Relaxed crystal structures

HfTaAuN (P-3m1), relaxed in r2SCAN:
{"group": "P-3m1", "cell": {"a": 3.179, "c": 13.879}, "sites": [["Ta", "2d", "1/3", "2/3", 0.0851], ["N", "2c", 0, 0, 0.172], ["Hf", "2d", "1/3", "2/3", 0.7371], ["Au", "2d", "1/3", "2/3", 0.4176]]}

HfTaOsSn (P4/nmm), relaxed in r2SCAN:
{"group": "P4/nmm", "origin": 2, "cell": {"a": 3.157, "c": 15.683}, "sites": [["Ta", "2c", 0.25, 0.25, 0.058], ["Os", "2c", 0.25, 0.25, 0.844], ["Hf", "2c", 0.25, 0.25, 0.2693], ["Sn", "2c", 0.25, 0.25, 0.5887]]}

Hf6Os4Au3 (I4/mmm), relaxed in r2SCAN:
{"group": "I4/mmm", "cell": {"a": 3.267, "c": 43.216}, "sites": [["Au", "2a", 0, 0, 0], ["Hf", "4e", 0, 0, 0.4572], ["Os", "4e", 0, 0, 0.0803], ["Hf", "4e", 0, 0, 0.3822], ["Os", "4e", 0, 0, 0.1562], ["Hf", "4e", 0, 0, 0.3071], ["Au", "4e", 0, 0, 0.2307]]}

Hf12Os9Au5 (Cmmm), relaxed in r2SCAN:
{"group": "Cmmm", "cell": {"a": 42.176, "b": 4.649, "c": 4.649}, "sites": [["Au", "2a", 0, 0, 0], ["Os", "2c", 0.5, 0, 0.5], ["Hf", "4g", 0.4603, 0, 0], ["Hf", "4h", 0.0397, 0, 0.5], ["Os", "4g", 0.0781, 0, 0], ["Os", "4h", 0.4221, 0, 0.5], ["Hf", "4g", 0.3841, 0, 0], ["Hf", "4h", 0.1159, 0, 0.5], ["Os", "4g", 0.1551, 0, 0], ["Os", "4h", 0.3451, 0, 0.5], ["Hf", "4g", 0.3074, 0, 0], ["Hf", "4h", 0.1926, 0, 0.5], ["Au", "4g", 0.2307, 0, 0], ["Au", "4h", 0.2694, 0, 0.5]]}

Hf6Os5Au2 (I4/mmm), relaxed in r2SCAN:
{"group": "I4/mmm", "cell": {"a": 3.28, "c": 41.944}, "sites": [["Os", "2a", 0, 0, 0], ["Hf", "4e", 0, 0, 0.4617], ["Os", "4e", 0, 0, 0.0769], ["Hf", "4e", 0, 0, 0.3852], ["Os", "4e", 0, 0, 0.1542], ["Hf", "4e", 0, 0, 0.308], ["Au", "4e", 0, 0, 0.2304]]}

Hf12Re5Os4Au5 (Cmmm), relaxed in r2SCAN:
{"group": "Cmmm", "cell": {"a": 41.976, "b": 4.677, "c": 4.676}, "sites": [["Au", "2a", 0, 0, 0], ["Re", "2c", 0.5, 0, 0.5], ["Hf", "4g", 0.4599, 0, 0], ["Hf", "4h", 0.0401, 0, 0.5], ["Re", "4g", 0.0776, 0, 0], ["Os", "4h", 0.4222, 0, 0.5], ["Hf", "4g", 0.3841, 0, 0], ["Hf", "4h", 0.1159, 0, 0.5], ["Os", "4g", 0.1555, 0, 0], ["Re", "4h", 0.3444, 0, 0.5], ["Hf", "4g", 0.308, 0, 0], ["Hf", "4h", 0.1919, 0, 0.5], ["Au", "4g", 0.2301, 0, 0], ["Au", "4h", 0.2699, 0, 0.5]]}

Hf3Os2Pd2 (I4/mmm), relaxed in r2SCAN:
{"group": "I4/mmm", "cell": {"a": 3.283, "c": 21.993}, "sites": [["Hf", "2a", 0, 0, 0], ["Hf", "4e", 0, 0, 0.148], ["Os", "4e", 0, 0, 0.4263], ["Pd", "4e", 0, 0, 0.2872]]}

Hf12Re5Os4Au5 (P4/mmm), relaxed in r2SCAN:
{"group": "P4/mmm", "cell": {"a": 3.304, "c": 42.122}, "sites": [["Au", "1a", 0, 0, 0], ["Hf", "2h", 0.5, 0.5, 0.0423], ["Re", "2g", 0, 0, 0.0794], ["Hf", "2h", 0.5, 0.5, 0.1171], ["Au", "2g", 0, 0, 0.1552], ["Au", "2h", 0.5, 0.5, 0.195], ["Hf", "2g", 0, 0, 0.2335], ["Re", "2h", 0.5, 0.5, 0.2698], ["Hf", "2g", 0, 0, 0.3088], ["Os", "2h", 0.5, 0.5, 0.3471], ["Hf", "2g", 0, 0, 0.3854], ["Os", "2h", 0.5, 0.5, 0.4228], ["Hf", "2g", 0, 0, 0.462], ["Re", "1d", 0.5, 0.5, 0.5]]}

Hf12Re5Os4Au5 (C2/m), relaxed in r2SCAN:
{"group": "C2/m", "cell": {"a": 9.45, "b": 5.192, "c": 19.421, "beta": 97.39}, "sites": [["Au", "2a", 0, 0, 0], ["Os", "4i", 0.2246, 0, 0.1067], ["Au", "8j", 0.9816, 0.2522, 0.125], ["Hf", "4i", 0.6682, 0, 0.015], ["Hf", "4i", 0.7466, 0, 0.1735], ["Hf", "4i", 0.1086, 0, 0.257], ["Re", "2d", 0, 0.5, 0.5], ["Os", "4i", 0.6975, 0, 0.611], ["Re", "8j", 0.4424, 0.2541, 0.6106], ["Hf", "4i", 0.1712, 0, 0.5233], ["Hf", "4i", 0.2093, 0, 0.6769], ["Hf", "4i", 0.5679, 0, 0.7425]]}
